Relaxed structures: Pm-3m ScRh3(111) on P63mc AlN(11-20)

2 cells of ScRh3(111) on 2 of AlN(11-20), with [10-1] along [1-100]; the film is strained by +4.3% and −2.4% in the plane and −0.4% along its normal. The learned potential PET-MAD placed the film on the substrate, for up to three pairs of terminations. DFT then relaxed up to 6 Å on each side of the interface, with the rest of the substrate held and the rest of the film rigid, and the same atoms of each slab alone.

The interface (48 Al, 48 N, 36 Rh and 12 Sc atoms), relaxed in r2SCAN+rVV10:
144
Lattice="0 5.3721 0 -9.9436 0 0 0 0 44.8" pbc="T T F"
N -6.837 0.896 7.297
N -1.865 0.896 7.297
N -9.321 4.478 7.298
N -4.349 4.478 7.298
Al -5.074 0.734 7.469
Al -0.103 0.734 7.469
Al -7.559 4.64 7.465
Al -2.587 4.64 7.465
N -9.352 1.79 8.818
Al -7.456 1.804 8.781
N -4.381 1.79 8.818
Al -2.484 1.804 8.781
N -6.867 3.582 8.816
Al -4.971 3.568 8.78
N -1.895 3.582 8.816
Al 0.001 3.568 8.78
N -6.881 0.905 10.373
Al -4.981 0.891 10.393
N -1.909 0.905 10.373
Al -0.009 0.891 10.393
N -9.366 4.468 10.373
Al -7.466 4.482 10.392
N -4.394 4.468 10.373
Al -2.494 4.482 10.392
N -9.361 1.79 11.926
Al -7.466 1.794 11.928
N -4.389 1.79 11.926
Al -2.494 1.794 11.928
N -6.876 3.582 11.925
Al -4.98 3.579 11.928
N -1.904 3.582 11.925
Al -0.009 3.579 11.928
N -6.878 0.895 13.474
Al -4.98 0.895 13.474
N -1.906 0.895 13.474
Al -0.008 0.895 13.474
N -9.364 4.477 13.474
Al -7.466 4.477 13.474
N -4.392 4.477 13.474
Al -2.494 4.477 13.474
N -9.364 1.791 15.025
Al -7.466 1.791 15.025
N -4.392 1.791 15.025
Al -2.494 1.791 15.025
N -6.878 3.581 15.025
Al -4.98 3.581 15.025
N -1.906 3.581 15.025
Al -0.008 3.581 15.025
N -6.878 0.895 16.576
Al -4.98 0.895 16.576
N -1.906 0.895 16.576
Al -0.008 0.895 16.576
N -9.364 4.477 16.576
Al -7.466 4.477 16.576
N -4.392 4.477 16.576
Al -2.494 4.477 16.576
N -9.364 1.791 18.127
Al -7.466 1.791 18.127
N -4.392 1.791 18.127
Al -2.494 1.791 18.127
N -6.878 3.581 18.127
Al -4.98 3.581 18.127
N -1.906 3.581 18.127
Al -0.008 3.581 18.127
N -6.875 0.903 19.681
Al -4.977 0.889 19.674
N -1.904 0.88 19.668
Al -0.008 0.892 19.674
N -9.36 4.475 19.677
Al -7.463 4.483 19.688
N -4.393 4.468 19.682
Al -2.493 4.462 19.69
N -9.358 1.791 21.213
Al -7.467 1.817 21.222
N -4.39 1.776 21.218
Al -2.495 1.76 21.221
N -1.902 3.549 21.237
Al -4.975 3.567 21.237
Al -0.006 3.575 21.227
N -6.877 3.612 21.263
N -1.887 0.815 22.74
N -6.857 0.95 22.79
Al -4.973 0.864 22.771
Al -0.011 0.888 22.77
Al -2.483 4.406 22.828
N -9.346 4.497 22.767
Al -7.464 4.55 22.824
N -4.37 4.461 22.78
N -4.354 1.794 24.213
N -9.307 1.865 24.186
Al -7.493 1.99 24.22
Al -2.516 1.669 24.261
Al -4.939 3.541 24.312
Al -0.018 3.586 24.275
N -1.877 3.467 24.353
N -6.808 3.751 24.39
Rh -1.63 0.231 26.279
Rh -9.141 1.414 26.261
Rh -4.192 1.595 26.332
Sc -6.586 5.352 26.3
Rh -6.586 2.738 26.408
Sc -1.677 2.933 26.527
Rh -9.118 4.175 26.504
Rh -4.065 4.319 26.471
Rh -8.13 0.169 28.595
Sc -3.127 0.186 28.602
Rh -5.694 1.459 28.573
Rh -0.688 1.492 28.573
Sc -8.164 2.805 28.581
Rh -3.255 2.829 28.635
Rh -5.686 4.19 28.611
Rh -0.693 4.174 28.649
Sc -9.753 0.144 30.834
Rh -4.768 0.134 30.825
Rh -7.276 1.489 30.809
Rh -2.304 1.474 30.81
Rh -9.765 2.817 30.822
Sc -4.808 2.814 30.839
Rh -7.278 4.159 30.823
Rh -2.303 4.176 30.833
Sc -6.384 0.136 33.062
Rh -1.412 0.137 33.062
Rh -8.87 1.478 33.061
Rh -3.897 1.478 33.061
Rh -6.384 2.823 33.062
Sc -1.412 2.822 33.062
Rh -8.869 4.164 33.061
Rh -3.898 4.164 33.061
Rh -8.01 0.136 35.292
Sc -3.011 0.137 35.256
Rh -5.485 1.487 35.291
Rh -0.513 1.468 35.293
Sc -7.983 2.823 35.256
Rh -3.038 2.822 35.292
Rh -5.485 4.154 35.293
Rh -0.513 4.173 35.291
Rh -4.604 0.136 37.436
Rh -7.093 1.485 37.429
Rh -2.126 1.471 37.432
Rh -9.576 2.822 37.436
Rh -7.098 4.157 37.432
Rh -2.121 4.171 37.429
Sc -9.579 0.138 37.517
Sc -4.607 2.824 37.517

The strained slab of Pm-3m ScRh3(111) alone (36 Rh and 12 Sc atoms), relaxed in r2SCAN+rVV10:
48
Lattice="0 5.3721 0 -9.9436 0 0 0 0 25.6" pbc="T T F"
Sc -6.572 0.08 7.247
Sc -1.6 2.766 7.247
Rh -1.625 0.079 7.295
Rh -9.058 1.427 7.304
Rh -4.085 1.416 7.304
Rh -6.597 2.765 7.295
Rh -9.057 4.102 7.304
Rh -4.086 4.113 7.304
Rh -8.141 0.079 9.456
Sc -3.195 0.079 9.476
Rh -5.685 1.41 9.452
Rh -0.713 1.433 9.452
Sc -8.167 2.765 9.476
Rh -3.169 2.765 9.456
Rh -5.685 4.119 9.452
Rh -0.713 4.097 9.452
Sc -9.757 0.08 11.694
Rh -4.792 0.079 11.668
Rh -7.276 1.429 11.669
Rh -2.304 1.415 11.669
Rh -9.764 2.765 11.668
Sc -4.786 2.766 11.694
Rh -7.276 4.101 11.669
Rh -2.304 4.115 11.669
Sc -6.391 0.079 13.916
Rh -1.42 0.08 13.917
Rh -8.877 1.421 13.916
Rh -3.905 1.421 13.916
Rh -6.392 2.766 13.917
Sc -1.42 2.765 13.916
Rh -8.877 4.107 13.916
Rh -3.906 4.107 13.916
Rh -8.018 0.078 16.146
Sc -3.019 0.08 16.111
Rh -5.493 1.43 16.146
Rh -0.521 1.411 16.148
Sc -7.991 2.766 16.111
Rh -3.046 2.764 16.146
Rh -5.493 4.097 16.148
Rh -0.521 4.116 16.146
Rh -4.612 0.079 18.291
Rh -7.101 1.427 18.283
Rh -2.134 1.414 18.287
Rh -9.584 2.765 18.291
Rh -7.106 4.1 18.287
Rh -2.129 4.114 18.283
Sc -9.587 0.08 18.372
Sc -4.615 2.766 18.372
